Relaxed surfaces of V7Si16 (F222)

Miller indices refer to the conventional cell with roughly a = 4.5 Å, b = 7.8 Å, c = 67.1 Å. A slab's termination, or an adsorbate's site, needn't be the most stable one. Unless it was free, the lattice is the bulk crystal's, which may come from another functional.

A (001) slab (32 Si and 14 V atoms), relaxed in r2SCAN:
46
Lattice="4.5197 0 0 -2.2435 3.9236 0 0 0 46.0909" pbc="T T F"
Si 3.426 0.698 7.219
Si -1.15 3.226 7.219
Si 0.049 1.35 9.256
Si 2.227 2.574 9.256
V 2.26 0 9.409
Si 1.081 0.639 11.444
V -1.122 1.962 11.416
Si 1.195 3.284 11.444
Si 3.411 0.641 13.544
Si -1.135 3.283 13.544
V 1.138 1.962 13.56
V 2.26 0 15.663
Si 0.004 1.273 15.66
Si 2.272 2.651 15.66
Si 1.105 0.639 17.771
V -1.122 1.962 17.771
Si 1.171 3.284 17.771
Si 3.418 0.639 19.88
V 1.138 1.962 19.882
Si -1.142 3.285 19.88
V 2.26 0 21.989
Si 0.005 1.276 21.99
Si 2.271 2.647 21.99
Si 1.105 0.638 24.101
V -1.122 1.962 24.102
Si 1.171 3.286 24.101
Si 3.418 0.639 26.21
V 1.138 1.962 26.209
Si -1.142 3.284 26.21
V 2.26 0 28.319
Si 0.007 1.277 28.32
Si 2.27 2.647 28.32
Si 1.103 0.636 30.431
V -1.122 1.962 30.428
Si 1.173 3.288 30.431
Si 3.413 0.645 32.547
V 1.138 1.962 32.531
Si -1.137 3.279 32.547
Si 0.018 1.256 34.647
Si 2.258 2.667 34.647
V 2.26 0 34.675
V -1.122 1.962 36.682
Si 1.147 0.713 36.835
Si 1.129 3.211 36.835
Si 3.371 0.603 38.872
Si -1.095 3.32 38.872

A (1 3 11) slab (160 Si and 70 V atoms, net moment 6 μB), relaxed in r2SCAN with the first 67 atoms held:
230
Lattice="7.8472 0 0 1.9101 35.7463 0 0 0 24.2155" pbc="T T F"
Si 5.153 10.833 10.306
V 7.753 10.823 10.331
Si 2.506 10.815 10.356
V 3.82 17.534 10.409
Si 6.422 17.537 10.435
Si 1.218 17.553 10.391
Si 5.054 24.249 10.371
Si 2.568 24.172 10.579
V 1.844 30.353 11.548
Si 4.446 30.393 11.518
V 3.848 1.343 11.636
Si 6.449 1.353 11.609
Si 7.09 30.364 11.597
Si 1.248 1.334 11.663
Si 2.515 8.071 11.69
Si 5.163 8.051 11.743
V 7.763 8.062 11.717
Si 1.232 14.769 11.826
V 3.83 14.778 11.798
Si 6.427 14.789 11.77
Si 6.382 27.963 11.82
V 7.744 21.432 11.855
Si 2.573 21.544 11.913
Si 5.068 21.555 11.883
Si 9.086 27.933 11.902
V 3.811 28.065 11.904
V 1.882 5.689 12.042
Si 4.53 5.69 12.043
Si 7.081 5.69 12.043
Si 2.529 34.718 11.962
Si 5.074 34.718 11.961
V 7.725 34.719 11.962
Si 3.148 12.407 12.125
V 5.796 12.408 12.124
Si 8.444 12.408 12.122
V 1.863 19.144 12.212
Si 4.522 19.121 12.193
Si 7.051 19.115 12.21
Si 4.341 25.679 12.224
Si 7.214 25.679 12.225
Si 5.172 3.329 12.344
Si 8.371 32.337 12.309
Si 3.165 32.354 12.264
V 5.768 32.356 12.29
Si 2.525 3.311 12.394
V 7.772 3.321 12.369
Si 1.239 10.047 12.425
V 3.839 10.037 12.45
Si 6.439 10.029 12.475
V 7.753 16.749 12.528
Si 5.151 16.767 12.51
Si 8.987 23.464 12.49
Si 2.508 16.751 12.554
Si 6.501 23.387 12.698
Si 8.379 29.608 13.637
Si 2.535 0.568 13.728
Si 3.176 29.578 13.716
V 5.777 29.567 13.666
Si 5.181 0.548 13.781
V 7.781 0.557 13.754
V 3.848 7.276 13.836
Si 6.448 7.285 13.809
Si 1.249 7.265 13.862
Si 2.513 14.004 13.889
Si 5.165 13.983 13.945
V 7.763 13.992 13.916
Si 2.468 27.177 13.938
Si 4.523 32.003 7.27
Si 6.541 2.922 7.357
Si 2.601 9.623 7.438
Si 7.127 31.948 7.379
V 1.884 31.991 7.444
Si 1.292 2.864 7.469
V 3.881 2.895 7.524
Si 5.196 9.564 7.547
Si 6.512 16.313 7.512
Si 2.749 22.786 7.457
Si 0.35 0.607 7.645
V 7.784 9.594 7.604
Si 1.261 16.244 7.624
Si 5.151 22.725 7.564
Si 6.297 29.654 7.559
Si 3.231 0.488 7.665
Si 7.145 7.18 7.749
Si 4.264 7.3 7.726
V 3.853 16.278 7.686
V 7.691 22.909 7.663
V 3.738 29.725 7.664
Si 9.009 29.653 7.671
V 5.73 0.643 7.786
Si 3.203 13.877 7.836
Si 8.167 13.994 7.81
Si 4.179 20.541 7.841
V 1.795 7.339 7.865
Si 7.049 20.553 7.906
Si 8.33 33.983 7.93
Si 2.495 4.926 8.006
Si 5.178 4.891 8.049
V 5.701 14.035 7.95
V 1.722 20.664 8.032
Si 3.171 33.96 7.974
Si 1.234 11.589 8.139
Si 6.395 11.617 8.115
Si 3.983 27.324 8.111
V 5.785 33.931 8.124
V 7.791 4.866 8.197
Si 2.466 18.292 8.211
Si 5.15 18.282 8.22
V 3.85 11.566 8.289
V 7.763 18.25 8.358
Si 6.403 27.17 8.359
Si 9.033 24.623 8.641
Si 6.576 24.817 8.65
Si 8.359 31.203 9.439
Si 2.524 2.118 9.485
Si 3.175 31.192 9.499
V 5.755 31.189 9.455
Si 5.187 2.161 9.577
V 7.78 2.16 9.56
Si 6.427 8.825 9.561
V 3.839 8.86 9.638
Si 2.491 15.532 9.646
Si 2.395 28.8 9.641
Si 1.246 8.86 9.654
Si 5.162 15.57 9.739
V 7.751 15.568 9.72
V 3.839 22.18 9.748
Si 6.434 22.236 9.718
Si 8.989 22.295 9.748
V 7.675 28.828 9.704
Si 5.111 28.761 9.767
V 3.767 35.497 9.778
Si 6.438 35.548 9.846
Si 8.976 35.525 9.797
Si 0.591 6.497 9.926
Si 3.13 6.48 9.877
V 5.767 6.451 9.856
V 1.832 13.155 9.941
Si 4.505 13.201 10.012
Si 7.041 13.185 9.966
Si 3.076 19.872 10.055
V 5.723 19.87 10.05
Si 8.404 19.887 10.089
Si 8.102 26.409 10.06
V 1.846 33.17 10.149
Si 7.104 33.193 10.102
Si 1.28 4.144 10.181
V 3.847 4.124 10.237
Si 3.071 26.492 10.222
Si 4.443 33.156 10.186
Si 6.455 4.119 10.27
V 3.843 20.609 14.022
Si 1.151 20.7 14.025
Si 6.478 20.71 14.035
Si 5.152 27.199 14.037
Si 8.706 25.157 14.141
V 7.728 27.358 14.07
Si 6.439 33.931 14.076
Si 8.976 33.944 14.121
V 3.765 33.974 14.141
Si 0.601 4.895 14.158
Si 3.138 4.913 14.204
V 5.775 4.942 14.23
Si 4.516 11.612 14.241
Si 7.053 11.628 14.288
V 1.842 11.659 14.313
Si 3.122 18.295 14.338
V 5.751 18.32 14.344
Si 8.422 18.317 14.32
Si 7.105 31.555 14.344
Si 1.265 2.526 14.428
V 3.858 2.528 14.444
Si 2.623 22.689 14.388
Si 3.517 24.9 14.363
V 1.856 31.572 14.366
Si 4.447 31.596 14.432
Si 6.448 2.563 14.52
Si 5.179 9.243 14.51
V 7.771 9.242 14.527
Si 5.112 22.765 14.495
Si 2.514 9.28 14.602
V 3.843 15.945 14.605
Si 1.247 15.961 14.594
Si 6.434 15.971 14.681
V 1.873 28.842 15.718
Si 4.447 28.848 15.825
V 5.787 35.569 15.8
V 7.787 6.532 15.88
Si 7.157 28.913 15.896
Si 3.171 35.546 15.943
Si 5.168 6.515 16.023
V 3.853 13.248 15.96
Si 8.332 35.518 15.972
Si 2.488 6.481 16.052
Si 1.239 13.231 16.106
Si 6.402 13.195 16.139
Si 2.501 19.883 16.094
V 7.785 19.943 16.063
Si 7.773 24.301 16.145
V 3.828 26.476 16.138
Si 6.366 26.552 16.057
V 7.637 33.095 16.14
V 1.807 4.055 16.219
Si 5.201 19.837 16.185
Si 8.995 22.179 16.245
Si 7.155 4.208 16.333
V 5.722 10.769 16.301
Si 6.571 22.049 16.348
Si 8.853 26.588 16.335
Si 2.277 33.139 16.279
Si 5.123 33.27 16.259
Si 4.279 4.092 16.354
Si 8.194 10.806 16.434
Si 3.223 10.926 16.417
V 1.78 17.502 16.38
Si 5.255 24.331 16.356
V 5.812 30.879 16.407
Si 5.218 1.827 16.533
V 7.808 1.796 16.478
Si 4.286 17.523 16.504
Si 7.118 17.614 16.472
Si 3.213 30.869 16.459
Si 2.622 1.77 16.644
Si 1.282 8.537 16.614
V 3.872 8.511 16.56
V 7.793 15.22 16.649
Si 8.497 30.837 16.578
Si 6.534 8.481 16.725
Si 5.195 15.252 16.706
Si 2.591 15.194 16.802

A (105) slab (160 Si and 70 V atoms, net moment 4.7 μB), relaxed in r2SCAN:
230
Lattice="7.819 0 0 0 35.3823 0 0 0 24.3803" pbc="T T F"
Si 0.726 2.323 7.533
Si 4.637 9.019 7.522
Si 0.693 15.63 7.488
Si 1.716 19.916 7.507
Si 0.649 24.403 7.52
Si 4.637 31.015 7.549
Si 3.313 2.267 7.643
Si 7.223 8.957 7.633
Si 3.319 15.551 7.577
Si 3.227 24.286 7.579
V 5.896 2.293 7.7
V 1.99 8.983 7.691
V 5.896 15.653 7.686
V 5.915 24.384 7.68
V 1.991 30.984 7.717
Si 7.225 30.954 7.661
Si 6.283 6.701 7.839
Si 2.328 13.356 7.829
Si 5.434 21.998 7.812
Si 2.374 0.01 7.853
Si 1.316 6.584 7.854
Si 5.207 13.272 7.863
Si 1.318 28.593 7.893
Si 6.278 28.707 7.867
Si 5.228 35.273 7.866
V 7.725 0.055 7.995
V 3.814 6.748 7.982
V 7.69 13.401 7.985
V 3.81 28.746 8.008
Si 7.196 20.213 8.091
Si 2.948 21.908 8.075
Si 4.517 4.336 8.155
Si 7.185 4.299 8.198
Si 0.61 11.016 8.157
Si 3.278 10.995 8.182
V 1.984 17.537 8.175
Si 4.53 17.624 8.193
Si 4.506 26.328 8.2
Si 7.236 26.367 8.215
Si 0.608 33.025 8.169
Si 3.278 32.991 8.211
V 1.972 4.283 8.341
V 5.887 10.976 8.334
Si 7.126 17.77 8.265
V 1.981 26.309 8.387
V 5.883 32.973 8.355
Si 7.24 23.585 9.609
V 1.959 1.596 9.747
Si 4.544 1.553 9.667
Si 0.635 8.243 9.656
V 5.869 8.286 9.735
Si 4.521 14.92 9.651
V 1.944 14.994 9.717
Si 4.572 23.489 9.711
V 1.964 23.573 9.733
Si 0.635 30.248 9.689
Si 7.197 1.595 9.775
Si 3.29 8.29 9.764
Si 7.193 14.955 9.772
Si 2.476 19.312 9.848
Si 1.114 21.285 9.796
Si 3.288 30.286 9.794
V 5.87 30.287 9.766
Si 5.142 5.918 10.006
V 7.77 5.885 9.983
Si 1.222 12.615 10.015
V 3.846 12.57 9.985
Si 5.149 27.913 10.038
V 7.779 27.898 10.036
Si 1.232 34.61 10.019
V 3.86 34.577 9.996
Si 2.608 5.937 10.051
Si 6.502 12.623 10.062
Si 4.925 19.151 10.076
Si 6.136 21.256 10.074
Si 2.617 27.934 10.091
Si 6.517 34.628 10.065
Si 0.591 17.055 10.242
Si 3.301 3.591 10.334
Si 7.21 10.282 10.329
V 5.831 16.88 10.349
Si 7.211 32.285 10.348
Si 0.636 3.565 10.43
V 5.86 3.569 10.394
V 1.953 10.264 10.381
Si 4.552 10.26 10.421
Si 3.29 16.968 10.431
Si 3.299 25.57 10.358
V 5.872 25.555 10.4
V 1.952 32.262 10.408
Si 4.547 32.257 10.445
Si 0.637 25.54 10.451
Si 0.639 0.826 11.84
Si 3.274 0.813 11.848
V 1.954 7.514 11.841
Si 4.547 7.517 11.827
Si 7.184 7.504 11.835
Si 0.623 14.23 11.823
V 5.862 14.232 11.839
Si 6.759 18.581 11.842
Si 3.251 22.756 11.758
V 5.864 0.825 11.854
Si 3.294 14.203 11.854
Si 0.653 22.729 11.856
V 5.875 22.858 11.875
V 1.954 29.515 11.868
Si 4.549 29.515 11.853
Si 7.181 29.502 11.873
Si 1.41 18.516 12.033
Si 1.257 5.162 12.183
V 3.887 5.162 12.183
Si 6.514 5.162 12.183
Si 2.603 11.868 12.174
Si 5.162 11.866 12.179
V 7.803 11.859 12.175
Si 6.513 27.149 12.206
Si 1.252 27.151 12.201
V 3.893 27.158 12.205
Si 2.605 33.855 12.197
Si 5.166 33.855 12.198
V 7.797 33.855 12.197
Si 5.319 20.501 12.347
V 1.954 2.81 12.527
Si 4.548 2.809 12.541
Si 7.183 2.821 12.532
Si 0.639 9.502 12.527
Si 3.272 9.515 12.507
V 5.863 9.502 12.513
V 1.966 16.159 12.506
Si 4.563 16.288 12.525
Si 2.85 20.436 12.538
V 1.953 24.785 12.541
Si 7.203 24.814 12.526
Si 3.274 31.513 12.545
V 5.864 31.502 12.54
Si 7.16 16.261 12.622
Si 4.532 24.787 12.557
Si 0.638 31.5 12.553
Si 4.546 0.07 13.95
Si 0.637 6.76 13.935
Si 4.546 13.477 13.93
Si 7.199 22.049 13.95
Si 7.211 0.043 14.046
V 1.951 0.065 13.986
Si 3.302 6.732 14.032
V 5.861 6.755 13.972
Si 7.209 13.447 14.022
V 1.962 13.462 13.981
V 1.922 22.137 14.031
Si 0.643 28.757 13.959
V 5.862 28.753 13.999
Si 4.5 21.962 14.138
Si 3.301 28.735 14.052
Si 2.608 4.388 14.316
Si 1.239 11.104 14.343
V 3.869 11.119 14.345
Si 6.526 11.083 14.289
Si 2.226 17.761 14.306
Si 1.015 19.866 14.304
Si 2.593 26.393 14.318
Si 6.518 33.08 14.329
Si 5.142 4.407 14.361
V 7.769 4.439 14.384
Si 5.131 26.402 14.365
V 7.755 26.446 14.395
Si 1.233 33.099 14.374
V 3.86 33.132 14.398
Si 6.385 19.704 14.532
Si 3.288 2.04 14.606
V 5.868 2.038 14.633
V 1.96 8.73 14.614
Si 7.198 8.731 14.586
V 5.874 15.444 14.647
Si 5.023 17.732 14.584
Si 3.284 24.062 14.608
V 1.959 30.73 14.645
Si 7.199 30.727 14.617
Si 0.634 2.082 14.713
Si 4.544 8.769 14.691
Si 0.663 15.528 14.67
V 5.853 24.023 14.664
Si 0.611 24.097 14.729
Si 4.544 30.774 14.724
Si 3.33 15.432 14.771
V 1.973 6.044 16.025
V 5.891 12.708 15.994
V 1.977 28.041 16.046
V 5.881 34.734 16.04
Si 3.217 21.247 16.115
Si 4.518 5.992 16.211
Si 7.188 6.026 16.169
Si 0.597 12.689 16.18
Si 3.326 12.65 16.165
Si 0.621 21.393 16.188
V 5.893 21.48 16.205
Si 4.52 28.001 16.223
Si 7.188 28.022 16.198
Si 0.608 34.681 16.225
Si 3.276 34.717 16.183
Si 6.857 17.108 16.306
Si 3.287 18.804 16.289
V 3.815 3.58 16.386
V 7.719 10.271 16.372
V 3.781 25.616 16.395
V 7.723 32.268 16.399
Si 6.283 3.624 16.527
Si 1.319 3.744 16.514
Si 2.369 10.31 16.513
Si 5.227 10.424 16.487
Si 1.297 25.744 16.517
Si 2.374 32.316 16.541
Si 5.226 32.433 16.526
Si 1.525 17.019 16.568
Si 6.237 25.66 16.551
V 1.987 1.342 16.68
Si 7.223 1.367 16.737
V 5.9 8.033 16.663
Si 3.315 8.062 16.719
V 2.005 14.633 16.7
V 1.986 23.363 16.695
V 5.899 30.034 16.689
Si 3.313 30.059 16.747
Si 4.636 1.311 16.848
Si 0.727 8.002 16.831
Si 7.136 14.731 16.801
Si 7.229 23.466 16.803
Si 4.558 14.613 16.86
Si 5.626 19.101 16.873
Si 4.602 23.387 16.892
Si 0.727 29.998 16.858

A (139) slab (160 Si and 70 V atoms, net moment 4.8 μB), relaxed in r2SCAN with the first 80 atoms held:
230
Lattice="7.8472 0 0 -2.0041 35.0247 0 0 0 25.1657" pbc="T T F"
V -0.038 5.651 10.725
Si 5.209 5.66 10.7
Si 4.502 25.257 10.726
Si 2.563 5.644 10.751
Si -0.701 25.233 10.807
V 1.901 25.219 10.759
V -0.066 29.602 10.908
Si 2.585 29.601 10.908
Si 5.131 29.601 10.907
Si -0.709 33.973 11.025
V 1.891 33.967 11.051
Si 4.492 33.958 11.077
Si 6.439 22.85 11.175
Si 1.296 22.824 11.259
V 3.867 22.956 11.253
Si 0.58 27.245 11.398
Si 3.222 27.259 11.353
V 5.824 27.263 11.379
V -0.047 16.333 11.605
Si 5.124 16.457 11.626
Si 2.629 16.448 11.656
Si -0.577 20.594 11.717
Si 4.397 20.595 11.717
Si 6.483 9.697 11.922
Si 1.289 9.68 11.979
V 3.886 9.688 11.95
Si -0.74 14.042 12.1
Si 4.579 14.047 12.083
V 1.919 14.071 12.099
Si 1.196 18.399 12.116
Si 2.571 2.986 12.249
V -0.028 2.979 12.276
Si 5.22 2.97 12.303
Si 6.557 18.335 12.328
Si 0.653 7.341 12.418
Si 3.204 7.34 12.42
V 5.853 7.342 12.419
Si 5.208 11.716 12.541
V -0.038 11.699 12.56
Si 2.564 11.702 12.586
Si -0.7 31.284 12.629
V 1.901 31.292 12.601
Si 4.501 31.301 12.574
V 1.938 0.63 12.744
Si 4.587 0.631 12.745
Si 7.137 0.631 12.745
Si 1.295 5.004 12.863
V 3.895 4.995 12.888
Si 6.496 4.988 12.914
Si 0.588 24.601 12.889
V 5.834 24.562 12.921
Si 3.232 24.577 12.97
Si -1.329 28.945 13.071
Si 1.216 28.945 13.069
V 3.867 28.946 13.07
Si 0.578 33.302 13.239
Si 3.224 33.317 13.188
V 5.824 33.311 13.214
Si 2.525 22.194 13.337
Si 5.229 22.168 13.422
V -0.047 22.3 13.415
Si -0.693 26.603 13.516
V 1.91 26.607 13.541
Si 4.513 26.589 13.561
V 3.886 15.677 13.767
Si 1.21 15.801 13.788
Si 6.562 15.792 13.819
Si 0.483 19.938 13.879
Si 3.356 19.938 13.88
V -0.028 9.032 14.113
Si 2.569 9.041 14.084
Si 5.222 9.024 14.142
Si 0.665 13.391 14.245
Si 3.193 13.386 14.262
V 5.853 13.415 14.262
Si 5.129 17.743 14.278
V 3.905 2.322 14.439
Si 6.504 2.33 14.411
Si 1.306 2.313 14.465
Si 2.643 17.679 14.491
Si 2.768 17.469 7.167
Si 5.177 17.413 7.255
V -0.132 17.584 7.346
Si 6.574 10.954 7.575
Si 4.236 15.205 7.641
Si 1.325 10.896 7.694
Si -0.729 15.21 7.705
Si 6.587 21.953 7.719
V 3.916 10.93 7.751
V 1.786 15.345 7.841
Si 2.657 4.269 7.913
Si 5.253 4.22 8.025
Si 3.262 8.543 8.044
Si 0.381 8.66 8.014
V -0.006 4.253 8.079
Si 2.532 12.985 8.132
V 5.76 8.708 8.153
Si 5.211 12.961 8.157
Si 6.542 19.589 8.236
Si 3.763 22.121 8.212
Si 4.585 32.595 8.244
Si 4.322 1.968 8.345
V -0.023 12.939 8.302
Si 1.204 19.313 8.303
Si 7.202 1.851 8.375
Si -0.666 32.54 8.354
V 1.923 32.576 8.406
V 1.852 2.012 8.479
Si 1.291 6.279 8.49
Si 6.452 6.304 8.466
V 3.907 6.264 8.642
Si 2.17 23.827 8.555
Si 0.66 25.931 8.551
Si 3.269 25.914 8.588
V 5.866 25.955 8.714
Si 1.287 30.184 8.714
Si -1.603 30.296 8.684
V 3.784 30.343 8.816
Si 0.534 34.629 8.79
Si 3.217 34.598 8.821
V 5.835 34.586 8.967
V -0.148 23.646 9.079
Si 5.3 23.594 9.123
Si 4.455 27.961 9.126
Si -0.685 27.963 9.173
V 1.917 27.906 9.303
Si 6.475 16.956 9.399
V 3.894 16.925 9.455
Si 1.166 17.058 9.463
Si 0.244 21.224 9.521
V -0.032 10.347 9.825
Si 2.557 10.295 9.752
Si 5.226 10.347 9.844
V 5.779 14.648 9.89
Si 0.608 14.673 9.937
Si 3.13 14.657 9.904
Si 2.701 21.163 10.037
Si 6.483 3.605 10.08
Si 5.147 18.94 10.1
Si 1.302 3.646 10.169
V 3.895 3.646 10.154
V 1.889 7.953 10.195
Si 7.099 7.984 10.217
Si 4.562 8.003 10.261
Si 1.316 12.365 10.346
Si 2.648 18.86 10.284
V 3.884 12.336 10.386
Si 6.493 12.349 10.426
Si 0.568 31.933 10.409
V 5.824 1.248 10.517
Si 3.186 1.279 10.54
Si 3.228 31.962 10.504
V 5.824 31.966 10.488
Si 0.651 1.298 10.586
V 1.9 6.725 14.647
Si 4.574 6.674 14.578
Si 7.11 6.693 14.625
Si 1.305 11.038 14.665
V 3.902 11.025 14.672
Si 6.492 11.063 14.741
Si 0.592 30.641 14.743
Si 3.265 30.624 14.831
V 5.831 30.64 14.782
Si -1.346 34.991 14.906
V 5.831 0.018 14.974
V -0.02 4.326 15.009
Si 5.235 4.327 14.992
Si 4.519 23.975 15.035
Si 1.191 35.011 14.95
Si 2.57 4.369 15.081
Si -0.659 23.979 15.148
V 1.91 24.011 15.072
Si 2.573 28.297 15.23
V -0.1 28.343 15.299
Si 5.113 28.314 15.275
Si -0.678 32.644 15.321
V 1.913 32.644 15.336
Si 4.505 32.694 15.41
Si 6.551 21.641 15.488
Si 1.257 21.747 15.597
V 3.886 21.719 15.656
Si 3.254 25.968 15.652
V 5.838 25.966 15.672
Si 0.583 26.022 15.75
V -0.016 15.05 15.896
Si 2.581 15.056 15.922
Si 5.184 15.053 15.98
Si 6.607 17.145 16.085
Si 0.019 19.183 16.145
V 3.913 8.409 16.195
Si 4.055 19.224 16.201
Si 1.302 8.394 16.345
V 1.855 12.685 16.35
Si 1.197 17.14 16.265
Si 6.459 8.364 16.379
Si -0.665 12.766 16.441
V -0.004 1.707 16.523
Si 4.358 12.712 16.464
Si 2.545 1.665 16.697
Si 5.226 1.697 16.669
V 5.778 5.957 16.686
Si 0.402 6.001 16.819
Si 3.28 6.122 16.793
V 0.006 10.405 16.757
Si 5.258 10.452 16.802
Si 2.654 10.407 16.909
V 1.931 30.038 16.86
Si -0.681 30.019 17.011
Si 4.48 29.99 17.047
V -0.139 34.281 17.013
V 3.929 3.721 17.083
Si 1.34 3.751 17.137
Si 2.33 34.326 17.146
Si 5.21 34.443 17.121
V 5.812 23.347 17.155
Si 3.2 23.4 17.237
Si 6.591 3.701 17.251
Si 2.334 20.504 17.3
Si 0.553 23.357 17.336
V 3.777 27.597 17.342
Si 5.434 20.749 17.412
V 5.863 32.046 17.413
Si 6.248 27.648 17.489
Si 1.276 27.769 17.455
Si 3.274 32.082 17.465
V -0.034 21.025 17.629
Si 0.678 32.032 17.58
Si -0.667 25.402 17.81
V 1.941 25.39 17.752
Si 4.594 25.355 17.895

A (1 3 11) slab (160 Si and 70 V atoms, net moment 5.8 μB), relaxed in r2SCAN with the first 83 atoms held:
230
Lattice="7.8472 0 0 1.9101 35.7463 0 0 0 25.01" pbc="T T F"
Si 1.289 10.054 10.646
V 3.886 10.064 10.617
Si 6.483 10.075 10.589
Si 6.439 23.249 10.639
V 7.8 16.718 10.675
Si 2.629 16.829 10.733
Si 5.124 16.84 10.703
Si 1.296 23.218 10.722
V 3.867 23.35 10.724
Si 2.585 30.003 10.782
Si 5.131 30.004 10.78
V 7.781 30.004 10.781
V 1.938 0.975 10.862
Si 4.587 0.975 10.862
Si 7.137 0.975 10.862
Si 0.653 7.693 10.942
Si 3.204 7.692 10.944
V 5.853 7.693 10.943
V 1.919 14.43 11.031
Si 4.579 14.407 11.013
Si 7.107 14.401 11.03
Si 4.397 20.965 11.044
Si 7.27 20.964 11.045
Si 3.222 27.639 11.084
V 5.824 27.641 11.11
Si 8.427 27.623 11.129
Si 1.295 5.333 11.245
Si 4.492 34.342 11.214
V 1.891 34.353 11.189
Si 7.138 34.361 11.163
V 3.895 5.323 11.269
Si 6.496 5.314 11.295
V 7.81 12.034 11.348
Si 5.208 12.052 11.33
Si 1.196 18.749 11.31
Si 2.564 12.036 11.373
Si 6.557 18.672 11.518
Si 3.232 24.864 12.536
V 5.834 24.852 12.486
Si 8.435 24.893 12.456
Si 4.501 31.599 12.548
Si 6.504 2.57 12.629
V 1.901 31.589 12.574
Si 7.147 31.58 12.601
Si 1.306 2.551 12.682
V 3.905 2.561 12.656
Si 2.569 9.289 12.708
V 7.819 9.278 12.736
Si 5.222 9.268 12.765
V 3.886 15.932 12.794
Si 1.21 16.054 12.822
Si 5.229 22.432 12.841
Si 2.525 22.463 12.758
V 7.8 22.564 12.843
Si 6.562 16.043 12.852
V 3.867 29.219 12.9
Si 6.518 29.218 12.901
Si 9.064 29.218 12.899
Si 0.673 0.19 12.981
Si 3.223 0.19 12.981
V 5.871 0.189 12.981
V 1.938 6.908 13.062
Si 4.586 6.907 13.061
Si 7.138 6.906 13.063
Si 3.193 13.615 13.149
Si 8.512 13.621 13.132
V 5.853 13.644 13.15
Si 3.356 20.179 13.164
Si 8.33 20.179 13.163
Si 4.513 26.837 13.247
V 1.91 26.855 13.229
Si 7.155 26.853 13.203
Si 3.224 33.575 13.282
V 5.824 33.567 13.308
Si 8.425 33.556 13.332
Si 2.582 4.529 13.414
Si 5.228 4.547 13.364
V 7.828 4.537 13.388
Si 1.293 11.267 13.449
Si 5.129 17.963 13.429
V 3.895 11.248 13.467
Si 6.497 11.25 13.492
Si 2.643 17.886 13.637
Si 5.991 19.55 7.606
Si 8.459 26.419 8.225
Si 6.863 17.384 8.259
Si 3.269 26.41 8.281
Si 4.592 33.151 8.309
Si 6.597 4.124 8.39
Si 2.649 10.843 8.436
V 5.854 26.432 8.359
Si 7.188 33.094 8.414
Si 1.347 4.065 8.495
Si 1.388 17.168 8.506
V 1.932 33.129 8.47
V 3.938 4.1 8.553
Si 5.259 10.772 8.559
V 7.837 10.804 8.616
V 3.839 17.543 8.575
Si 2.568 24.044 8.602
Si 5.197 24.022 8.649
V 7.759 24.006 8.622
Si 9.139 30.698 8.623
Si 6.26 30.82 8.608
Si 3.294 1.676 8.706
Si 0.419 1.793 8.688
Si 4.332 8.493 8.747
Si 7.115 21.451 8.685
V 3.794 30.862 8.736
V 5.799 1.832 8.818
Si 7.199 8.39 8.785
Si 8.214 15.048 8.805
V 1.862 8.539 8.884
Si 3.233 15.146 8.87
Si 1.657 21.768 8.895
Si 4.474 28.442 8.913
Si 7.162 28.423 8.934
V 5.771 15.281 8.978
Si 3.236 35.145 9.019
Si 8.394 35.16 8.991
Si 2.55 6.127 9.071
Si 5.243 6.117 9.096
V 1.924 28.37 9.062
V 5.843 35.098 9.144
V 7.848 6.07 9.225
Si 1.295 12.807 9.195
Si 6.456 12.856 9.162
V 3.903 12.792 9.284
Si 2.58 19.509 9.511
Si 5.041 19.22 9.702
V 1.903 25.65 10.387
Si 4.507 25.682 10.357
Si 7.17 25.651 10.411
Si 8.419 32.357 10.424
Si 2.575 3.328 10.504
Si 3.232 32.382 10.52
V 5.827 32.387 10.504
Si 5.237 3.354 10.601
V 7.832 3.358 10.586
V 1.92 24.124 14.623
Si 4.542 24.144 14.563
Si 7.191 24.084 14.694
V 5.831 30.8 14.71
Si 8.439 30.804 14.675
Si 5.267 1.743 14.845
Si 2.593 1.769 14.756
V 7.833 1.766 14.793
Si 6.504 8.487 14.836
Si 3.265 30.78 14.761
Si 1.335 8.452 14.924
V 3.903 8.481 14.867
V 7.823 15.108 14.949
Si 6.473 21.67 14.882
Si 1.261 21.757 14.941
Si 2.625 15.232 15.037
Si 5.13 15.226 14.96
V 3.897 21.886 15.048
Si 2.577 28.43 15.023
Si 4.725 19.607 15.099
Si 5.117 28.445 15.067
V 7.751 28.469 15.086
Si 6.497 35.132 15.102
Si 0.652 6.1 15.188
Si 3.195 6.119 15.235
V 3.824 35.18 15.175
Si 9.036 35.151 15.15
V 5.829 6.15 15.26
V 1.893 12.801 15.265
Si 4.578 12.816 15.254
Si 7.123 12.799 15.269
Si 7.435 19.37 15.278
Si 3.262 26.073 15.299
V 5.851 26.088 15.315
Si 8.436 26.111 15.387
V 1.914 32.767 15.386
Si 7.169 32.766 15.37
Si 1.326 3.733 15.452
V 3.917 3.732 15.467
Si 6.507 3.778 15.544
V 7.84 10.441 15.54
Si 5.243 10.457 15.536
Si 6.62 17.131 15.546
Si 1.286 17.223 15.484
Si 4.506 32.81 15.462
Si 2.582 10.469 15.62
V 5.856 23.314 16.643
V 1.931 30.07 16.749
V 3.932 1.021 16.83
Si 8.448 23.331 16.81
Si 3.277 23.449 16.801
V 7.846 7.742 16.914
Si 2.461 21.024 16.869
Si 4.483 30.009 16.935
Si 7.169 30.041 16.896
Si 1.316 1.004 16.974
Si 6.484 0.966 17.016
V 3.964 14.409 16.993
Si 6.497 14.43 16.99
V 7.867 20.948 17.006
Si 2.549 7.69 17.094
Si 5.233 7.734 17.051
Si 4.891 16.68 17.122
V 3.787 27.596 17.09
V 1.866 5.259 17.246
Si 1.466 14.351 17.164
Si 3.872 18.876 17.22
Si 5.268 20.912 17.168
Si 6.271 27.637 17.235
Si 9.115 27.776 17.214
V 7.706 34.293 17.162
V 5.775 12.012 17.319
Si 1.349 18.861 17.267
Si 2.329 34.331 17.299
Si 5.207 34.449 17.282
Si 4.34 5.297 17.377
Si 7.212 5.417 17.365
Si 8.279 12.047 17.423
Si 3.256 12.129 17.398
V 1.954 25.386 17.358
Si 7.195 25.353 17.4
V 5.865 32.04 17.422
V 7.866 3.002 17.502
Si 4.649 25.332 17.529
Si 3.276 32.072 17.477
Si 5.276 3.029 17.556
V 3.936 9.726 17.595
Si 1.341 9.763 17.645
Si 8.526 32.014 17.59
Si 2.681 2.973 17.668
Si 6.592 9.706 17.745
